Relaxed structures: amorphous Ga13Ag7Se80

A learned potential made each cell by melting and quenching, and DFT then relaxed it at 0 K.

A cell of the glass, with its volume free (7 Ag, 13 Ga and 80 Se atoms), relaxed in r2SCAN+rVV10:
100
Lattice="14.0081 0 0 0 14.0081 0 0 0 14.0081" pbc="T T T"
Se 13.108 11.853 0.229
Se 9.584 10.221 0.509
Ga 13.137 7.518 0.585
Se 7.116 12.846 0.952
Se 11.298 3.861 1.057
Se 7.102 7.155 1.17
Se 13.436 13.921 1.308
Ga 2.705 3.144 1.567
Se 8.203 0.733 1.727
Se 0.662 6.037 1.702
Ga 11.528 10.82 1.747
Se 3.884 11.71 1.822
Ga 9.36 4.865 1.956
Ga 5.826 3.787 2.129
Se 7.985 10.947 2.075
Se 3.919 5.293 2.26
Ag 10.711 0.125 2.43
Ga 13.157 4.265 2.49
Se 0.683 2.482 2.635
Se 9.032 7.24 2.558
Se 12.02 8.534 2.554
Se 1.693 11.225 2.567
Se 4.437 1.775 2.833
Se 1.013 13.364 3.076
Se 4.795 8.654 3.375
Se 7.776 3.87 3.552
Se 5.102 10.98 3.68
Se 11.691 12.042 3.784
Se 13.786 9.004 4.04
Ag 7.158 1.198 4.085
Ga 0.359 6.708 4.064
Se 10.629 1.716 4.649
Se 12.414 5.293 4.57
Ag 7.558 6.481 4.592
Ga 3.765 5.008 4.679
Se 3.456 2.6 4.878
Se 7.803 12.864 5.14
Se 10.569 10.569 5.317
Se 12.837 1.543 5.475
Se 7.26 9.112 5.495
Se 2.045 6.319 5.619
Ga 4.96 8.237 5.802
Se 5.531 5.901 6.109
Se 10.107 7.133 6.232
Ga 9.388 0.361 6.298
Se 6.264 2.459 6.281
Ga 13.001 3.743 6.451
Se 0.31 11.663 6.489
Se 6.134 12.852 6.828
Se 9.511 4.963 6.979
Se 3.461 9.704 6.981
Ga 12.006 11.429 7.063
Se 8.699 8.711 7.341
Se 13.717 7.824 7.438
Se 4.346 1.614 7.619
Se 8.102 1.974 7.625
Se 1.134 4.016 7.574
Se 0.673 13.678 7.621
Se 10.878 13.421 7.939
Se 11.408 4.294 8.193
Ga 1.886 8.405 8.305
Se 6.847 11.297 8.435
Se 3.067 6.368 9.082
Ag 9.422 11.557 9.079
Se 12.331 8.211 9.282
Se 0.55 2.659 9.445
Ag 4.48 10.257 9.41
Se 11.925 10.55 9.398
Se 1.804 13.187 9.61
Se 5.354 1.314 9.661
Se 5.051 7.506 9.727
Se 7.308 4.549 9.827
Se 10.005 1.888 10.098
Se 1.73 9.843 10.276
Se 5.354 3.48 10.592
Se 13.448 4.236 10.872
Se 8.238 10.228 10.939
Se 8.604 0.148 10.978
Se 9.094 8.12 11.088
Se 9.096 3.828 11.167
Se 0.004 13.019 11.208
Se 1.195 7.888 11.565
Se 5.13 11.789 11.62
Ag 11.976 2.25 11.877
Ag 2.876 5.573 11.904
Se 5.166 6.922 12.024
Se 11.172 8.613 12.143
Se 0.123 0.912 12.479
Se 10.063 13.132 12.529
Se 0.746 4.59 12.82
Se 3.453 13.011 12.76
Se 3.282 2.64 13.258
Se 11.393 6.505 13.276
Se 4.138 8.657 13.299
Se 5.868 10.221 13.272
Se 0.367 9.188 13.408
Se 4.797 0.826 13.596
Se 10.567 0.994 13.792
Se 6.25 3.836 13.772
Se 8.08 5.345 13.832

A cell of the glass, with its volume free (7 Ag, 13 Ga and 80 Se atoms), relaxed in r2SCAN+rVV10:
100
Lattice="13.9508 0 0 0 13.9508 0 0 0 13.9508" pbc="T T T"
Ga 13.69 7.82 -0.001
Se 7.485 4.42 0.087
Se 8.546 10.801 0.084
Se 6.203 10.4 0.545
Se 1.3 12.52 0.676
Se 11.158 5.42 0.936
Se 13.534 5.617 0.912
Se 11.451 12.855 0.932
Ga 3.621 13.233 1.215
Se 12.922 1.869 1.44
Se 12.467 9.392 1.55
Se 2.495 6.993 1.728
Se 8.549 7.703 1.694
Se 6.704 0.495 1.783
Se 4.74 6.453 1.822
Ga 7.415 2.9 1.912
Se 3.069 1.552 1.973
Ag 8.973 13.208 1.984
Ga 0.864 0.522 2.054
Se 6.752 9.103 2.471
Se 9.547 2.021 2.707
Ag 10.691 8.322 3.189
Se 4.288 12.088 3.242
Se 5.936 3.579 3.663
Se 10.852 3.759 3.701
Ag 6.837 11.638 3.679
Se 0.912 11.381 3.781
Se 9.406 11.372 3.892
Ga 6.017 1.237 3.991
Se 3.786 9.266 4.278
Se 0.464 13.63 4.272
Se 0.419 7.657 4.395
Se 2.03 5.794 4.468
Se 3.637 0.64 4.566
Se 7.984 5.818 4.665
Se 12.315 6.646 4.764
Se 8.771 8.016 4.937
Se 13.058 10.475 5.008
Se 0.418 2.621 5.149
Se 11.226 0.703 5.429
Se 2.721 2.87 5.48
Ga 9.438 13.063 5.501
Se 9.589 4.308 5.572
Se 3.617 7.086 5.563
Se 7.468 0.612 5.878
Se 4.002 10.47 6.25
Se 6.361 10.572 6.456
Se 4.324 0.094 6.966
Se 11.722 6.92 7.062
Se 10.81 9.059 7.146
Se 0.331 10.234 7.073
Se 12.542 13.677 7.173
Se 6.671 4.008 7.296
Ga 13.556 1.987 7.376
Ag 1.657 7.92 7.425
Ga 6.851 12.741 7.444
Se 0.885 5.277 7.571
Se 9.29 12.065 7.732
Se 2.305 13.501 7.952
Se 5.695 5.996 8.169
Se 11.76 3.331 8.313
Ag 3.276 5.321 8.293
Se 12.405 10.16 8.524
Se 9.84 1.933 8.717
Se 1.548 1.642 8.899
Se 6.042 2.479 8.913
Ga 10.772 13.607 8.918
Se 7.653 8.749 9.045
Se 3.577 8.494 9.245
Se 13.807 5.709 9.674
Se 6.152 13.26 9.677
Se 8.884 6.935 9.97
Se 13.864 0.203 10.12
Se 3.5 10.646 10.256
Ga 6.782 5.829 10.373
Se 0.763 8.389 10.505
Se 6.687 9.897 10.844
Se 11.652 12.566 10.905
Se 6.899 3.399 10.984
Se 7.668 12.048 10.971
Ga 9.319 2.72 11.1
Se 0.578 3.996 11.063
Se 2.935 4.49 11.09
Se 1.277 10.678 11.083
Se 11.01 4.424 11.159
Ag 2.937 7.254 11.503
Se 3.308 13.338 11.484
Se 12.687 8.065 11.773
Se 5.477 6.908 12.106
Ag 1.022 13.83 12.455
Se 9.054 1.037 12.72
Ga 11.226 0.137 12.751
Se 10.391 6.057 12.755
Se 13.16 1.649 13.059
Se 4.917 13.014 13.159
Se 3.425 3.573 13.257
Se 8.722 8.507 13.436
Ga 5.198 5.141 13.786
Se 2.123 8.45 13.77
Se 11.48 10.735 13.801

A cell of the glass, with its volume free (7 Ag, 13 Ga and 80 Se atoms), relaxed in r2SCAN+rVV10:
100
Lattice="13.9981 0 0 0 13.9981 0 0 0 13.9981" pbc="T T T"
Se 11.715 13.001 0.044
Se 1.333 0.805 0.086
Ga 3.502 1.893 0.134
Se 5.227 7.025 0.104
Ga 6.123 10.333 0.43
Se 2.882 4.213 0.558
Se 10.348 7.98 0.592
Se 6.234 12.753 0.561
Se 6.989 3.903 0.801
Se 3.903 9.462 0.961
Ag 0.351 9.915 1.01
Se 11.025 0.966 1.052
Se 1.517 7.43 1.42
Ga 4.955 5.06 1.518
Se 13.744 5.877 1.623
Se 6.893 1.989 2.115
Se 7.786 9.982 2.149
Se 2.566 11.141 2.155
Se 4.531 1.47 2.397
Se 11.212 3.811 2.681
Ag 4.674 12.836 2.688
Se 1.578 1.722 2.826
Se 8.15 5.787 3.019
Se 12.155 7.896 3.539
Se 13.33 9.855 3.511
Se 0.281 13.919 3.608
Se 6.369 10.843 3.797
Se 4.812 5.228 3.89
Se 11.872 11.858 3.887
Se 9.231 3.956 3.972
Se 2.464 5.103 4.126
Se 13.002 3.701 4.202
Se 5.015 9.002 4.253
Ga 3.068 10.449 4.532
Se 8.51 7.568 4.637
Se 10.176 10.322 4.741
Ga 12.816 1.416 4.848
Se 2.099 3.002 4.983
Se 10.68 0.416 5.058
Se 3.725 12.652 5.127
Se 1.436 8.969 5.543
Se 7.261 0.948 5.828
Ag 10.988 7.893 5.904
Se 8.616 11.486 5.991
Se 5.221 1.945 6.314
Se 6.931 7.11 6.302
Se 12.903 6.207 6.73
Se 7.544 4.869 6.775
Se 0.275 1.215 6.877
Se 13.738 12.791 6.943
Se 3.916 6.32 7.16
Ga 10.39 0.38 7.469
Se 11.606 4.384 7.496
Se 2.574 8.209 7.516
Se 8.507 1.909 7.646
Se 5.456 11.25 7.682
Se 9.917 11.997 7.922
Se 2.904 4.359 8.11
Ga 9.463 5.405 8.155
Se 9.652 7.834 8.17
Se 4.924 0.946 8.476
Ag 5.636 4.016 8.458
Se 2.802 13.899 8.485
Se 13.418 7.548 8.634
Se 6.896 10.051 9.135
Se 13.836 12.054 9.14
Ga 13.566 1.844 9.167
Se 1.622 10.484 9.216
Ga 3.738 11.67 9.303
Se 11.625 0.471 9.536
Se 11.368 7.584 9.835
Ga 8.396 11.728 9.949
Se 13.118 4.065 9.983
Se 5.734 6.487 10.044
Se 9.421 4.111 10.192
Se 1.656 1.055 10.278
Ag 3.703 2.968 10.342
Ag 1.907 5.234 10.294
Se 7.185 3.457 10.59
Se 7.514 13.839 10.637
Se 4.539 8.295 10.839
Se 10.393 11.122 11.168
Ag 9.632 1.177 11.269
Se 2.343 7.521 11.444
Se 4.441 11.52 11.563
Se 6.291 5.158 12.028
Se 0.518 3.811 12.06
Se 13.27 7.415 12.141
Ga 5.769 13.39 12.247
Se 4.965 1.68 12.316
Se 7.358 9.55 12.475
Se 0.584 11.313 12.817
Se 11.301 2.235 12.958
Se 8.641 7.652 13.018
Se 2.281 12.762 13.153
Se 10.813 4.484 13.382
Ga 13.089 5.312 13.368
Se 9.785 11.738 13.358
Se 12.179 9.028 13.467
Ga 2.933 6.573 13.589

A cell of the glass, with its volume free (7 Ag, 13 Ga and 80 Se atoms), relaxed in r2SCAN+rVV10:
100
Lattice="14.0592 0 0 0 14.0592 0 0 0 14.0592" pbc="T T T"
Se 7.451 5.252 0.221
Se 0.651 8.014 0.178
Ag 9.854 2.88 0.325
Se 1.579 4.35 0.316
Se 3.823 6.642 0.287
Se 0.306 11.942 0.681
Se 6.046 1.673 0.8
Se 3.228 2.702 0.763
Se 6.041 7.046 0.905
Se 11.359 9.178 0.931
Se 13.582 1.525 0.991
Se 3.779 9.928 1.183
Se 7.773 13.976 1.231
Ga 1.393 9.909 1.555
Se 11.809 5.549 1.669
Se 9.288 10.153 1.682
Se 10.122 12.339 1.859
Ga 7.066 3.569 1.966
Ag 13.825 3.949 2.33
Se 4.208 11.943 2.294
Se 9.15 2.689 2.791
Se 12.714 0.26 2.88
Ga 3.59 2.949 3.143
Se 8.342 6.503 3.147
Ga 10.117 4.861 3.227
Se 0.762 7.152 3.433
Se 1.635 0.167 3.47
Se 5.418 4.465 3.525
Ga 12.473 6.835 3.674
Se 0.688 9.503 3.794
Se 5.789 11.103 3.85
Se 3.922 0.722 3.966
Se 12.549 2.215 4.203
Se 1.714 4.018 4.209
Se 11.385 8.74 4.656
Se 1.603 12.276 4.825
Ga 0.808 1.966 5.027
Se 11.392 5.102 5.308
Se 7.902 6.804 5.449
Se 12.187 13.112 5.685
Se 6.975 0.426 5.785
Ga 5.745 4.044 5.943
Ga 10.328 7.171 6.037
Ga 5.921 12.271 5.962
Se 9.552 11.56 6.114
Se 4.81 8.765 6.165
Se 11.095 0.992 6.397
Se 7.977 4.669 6.494
Se 7.506 10.433 6.525
Se 5.328 1.776 6.82
Ga 0.344 13.205 6.751
Se 3.905 5.282 6.862
Se 3.093 10.212 6.865
Se 1.232 1.297 7.229
Se 13.594 6.693 7.338
Se 0.348 4.499 7.366
Se 12.864 10.176 7.555
Se 4.176 12.167 7.638
Se 9.39 0.001 7.89
Se 5.018 7.09 7.863
Se 10.607 10.717 8.104
Se 9.966 7.586 8.386
Se 0.195 11.707 8.649
Se 9.046 2.277 8.733
Se 1.275 7.42 8.826
Ag 6.458 2.15 9.1
Se 11.227 5.853 9.303
Se 14.052 4.018 9.641
Se 12.349 0.834 9.676
Se 7.313 12.056 9.849
Ag 10.642 12.69 9.873
Se 5.34 10.807 10.148
Se 1.825 0.182 10.372
Se 6.079 4.507 10.398
Se 3.72 4.782 10.557
Se 9.407 5.135 10.699
Se 0.658 6.094 10.669
Ga 10.33 1.792 10.751
Se 2.792 8.644 11.041
Se 5.412 1.175 11.331
Se 6.328 7.385 11.297
Ag 2.901 2.418 11.426
Se 11.818 10.961 11.502
Se 13.693 0.476 11.575
Se 9.967 9.485 11.627
Ga 7.095 13.526 11.729
Se 2.686 12.514 11.799
Ga 4.115 6.736 11.966
Se 9.448 13.994 11.968
Se 10.755 3.738 12.113
Se 5.873 9.567 12.169
Se 0.919 9.322 12.306
Se 6.382 3.105 12.5
Se 0.65 3.082 12.642
Se 10.697 7.842 13.241
Ag 8.197 10.456 13.282
Se 11.741 1.019 13.67
Ag 11.645 12.282 13.762
Se 6.597 12.464 13.906
Se 2.143 13.197 13.954

A cell of the glass, with its volume free (7 Ag, 13 Ga and 80 Se atoms), relaxed in r2SCAN+rVV10:
100
Lattice="14.0448 0 0 0 14.0448 0 0 0 14.0448" pbc="T T T"
Se 1.948 3.146 0.053
Se 11.463 10.865 0.217
Se 5.097 12.755 0.364
Se 1.437 10.75 0.536
Se 9.403 0.433 0.591
Ag 4.324 2.241 0.879
Se 3.549 7.7 0.943
Se 9.714 7.906 0.953
Ga 5.532 6.281 1.36
Se 0.066 7.527 1.393
Se 5.692 10.717 1.351
Se 9.109 4.211 1.563
Ga 10.334 12.481 1.576
Se 13.503 5.312 1.889
Se 1.49 4.161 2.143
Ga 10.002 2.062 2.244
Se 4.313 14.001 2.2
Se 5.376 4.158 2.522
Se 8.592 10.991 2.529
Se 12.394 2.319 2.628
Se 1.126 11.788 2.648
Se 6.552 7.771 3.037
Se 6.616 0.699 3.157
Ag 8.8 6.458 3.315
Se 11.813 12.963 3.378
Se 0.06 8.422 3.684
Se 2.918 10.992 3.843
Se 11.173 7.215 4.106
Se 3.815 5.079 4.172
Se 2.285 8.636 4.231
Ag 12.823 10.748 4.302
Se 8.92 1.537 4.354
Se 8.342 11.647 4.745
Ga 9.972 13.448 4.831
Se 12.489 2.633 4.941
Ga 5.638 6.498 4.883
Se 10.54 9.255 5.107
Se 7.551 4.978 5.248
Se 5.864 13.984 5.25
Se 3.082 2.43 5.421
Se 12.968 0.532 5.99
Se 2.676 0.164 6.074
Se 1.857 5.891 6.16
Se 11.381 5.63 6.25
Se 4.804 8.148 6.416
Se 5.934 1.831 6.69
Ag 1.347 3.463 7.001
Se 13.479 11.004 6.988
Se 11.003 13.717 6.998
Ga 11.75 9.193 7.242
Se 12.896 7.033 7.375
Se 8.296 5.323 7.498
Se 8.06 1.522 7.611
Se 1.152 9.459 7.619
Se 3.059 10.811 7.6
Se 3.266 6.873 7.715
Se 1.333 0.772 7.859
Se 6.081 11.967 8.02
Se 11.045 3.879 8.105
Se 7.601 8.624 8.259
Se 13.303 3.368 8.656
Se 6.483 5.703 8.96
Se 10.823 9.976 9.305
Ag 0.253 12.881 9.323
Se 5.3 3.74 9.493
Se 5.381 13.683 9.451
Se 2.799 12.091 9.57
Ga 6.423 10.186 9.655
Se 7.538 0.554 9.809
Se 9.318 8.241 9.821
Se 12.473 0.623 9.948
Ag 10.217 5.654 9.989
Se 1.809 5.106 10.126
Se 4.483 8.803 10.214
Se 12.499 6.971 10.541
Ga 13.54 4.784 10.65
Ga 6.854 2.705 10.986
Se 2.031 1.652 11.116
Se 10.725 13.515 11.082
Se 13.908 11.269 11.324
Se 8.981 3.771 11.448
Se 3.378 10.433 11.398
Se 6.827 11.326 11.753
Ga 13.753 1.522 11.882
Se 2.435 6.264 12.087
Se 3.014 13.826 12.202
Ag 10.366 1.768 12.504
Se 12.703 3.553 12.538
Ga 12.181 12.373 12.614
Se 12.517 7.58 12.846
Se 8.941 10.951 12.771
Ga 1.136 12.531 13.012
Se 3.622 4.568 13.164
Se 6.406 2.06 13.269
Se 6.632 6.102 13.292
Se 8.264 8.672 13.332
Ga 7.785 4.034 13.622
Se 4.842 9.177 13.735
Se 13.522 0.084 13.814
Se 10.934 6.163 13.93

A cell of the glass, with its volume free (7 Ag, 13 Ga and 80 Se atoms), relaxed in r2SCAN+rVV10:
100
Lattice="14.0111 0 0 0 14.0111 0 0 0 14.0111" pbc="T T T"
Se 3.851 2.541 0.014
Se 4.917 6.956 0.044
Se 0.263 3.66 0.295
Se 11.79 6.301 0.392
Se 7.279 12.248 0.559
Se 5.008 12.946 0.686
Ga 11.964 3.992 1.143
Se 1.499 8.806 1.135
Se 10.434 9.554 1.147
Se 8.324 3.867 1.293
Ag 9.327 6.421 1.407
Se 8.142 8.852 1.461
Ga 2.154 3.153 1.725
Se 5.136 0.859 2.147
Se 13.515 9.673 2.128
Se 10.52 13.582 2.326
Ag 13.654 0.109 2.5
Se 6.88 5.18 2.586
Se 8.335 0.278 2.827
Se 2.399 12.179 2.816
Se 3.294 4.927 3.078
Se 4.429 10.901 3.09
Se 11.405 3.224 3.318
Se 0.183 5.768 3.282
Se 1.389 1.762 3.516
Ga 3.254 0.268 3.631
Se 5.273 3.782 3.688
Ga 12.982 7.845 3.651
Se 10.677 7.315 3.895
Se 11.062 11.853 3.885
Se 5.736 8.029 4.029
Ag 0.659 10.953 4.3
Se 8.646 2.026 4.453
Se 2.16 8.093 4.609
Ga 11.056 5.11 4.736
Ag 5.798 12.235 4.908
Se 12.822 13.019 4.873
Ga 4.06 9.508 5.025
Se 13.503 4.756 5.294
Se 7.539 7.973 5.559
Ag 3.01 5.692 5.69
Se 0.1 8.708 5.708
Se 4.076 0.171 5.906
Se 11.388 0.749 5.976
Se 6.93 1.757 6.035
Se 7.957 11.845 6.287
Se 9.585 4.531 6.528
Se 1.805 0.012 6.732
Ga 6.841 9.76 6.971
Se 1.288 11.794 7.034
Se 2.952 3.243 7.166
Se 0.544 6.015 7.206
Se 4.538 10.337 7.165
Se 12.886 1.858 7.361
Se 4.726 6.922 7.393
Se 6.201 5.072 7.52
Se 10.669 8.775 7.486
Se 8.037 1.069 7.991
Se 11.397 12.276 8.112
Se 7.194 12.903 8.314
Se 1.215 4.175 8.497
Se 10.919 4.946 8.464
Se 4.833 3.488 8.582
Se 12.133 10.145 8.762
Se 9.232 7.581 8.913
Ag 4.528 12.989 8.935
Se 2.215 11.3 9.204
Se 7.501 9.338 9.329
Se 3.734 7.208 9.498
Ga 11.892 1.533 9.552
Se 10.201 3.265 9.92
Se 10.927 13.384 10.173
Se 3.681 1.09 10.284
Se 0.064 7.849 10.362
Ga 5.838 7.806 10.431
Se 7.262 5.875 10.582
Se 0.622 12.286 10.586
Se 13.811 2.107 11.002
Ga 1.579 0.406 11.126
Se 5.415 11.65 11.195
Se 13.902 5.687 11.351
Se 8.502 0.395 11.496
Se 9.194 10.462 11.874
Se 11.704 5.667 12.081
Se 13.423 9.239 12.105
Ga 7.49 12.279 12.103
Se 3.488 4.062 12.185
Ag 4.605 13.993 12.387
Se 8.526 6.566 12.496
Se 5.368 8.963 12.591
Se 7.367 3.684 13.101
Ga 7.784 8.757 13.077
Se 7.01 1.38 13.197
Se 1.339 10.059 13.165
Ga 13.067 1.731 13.3
Se 2.92 6.087 13.26
Se 1.899 0.238 13.592
Se 10.85 2.3 13.822
Se 10.189 11.472 13.882
Se 13.643 13.487 13.995
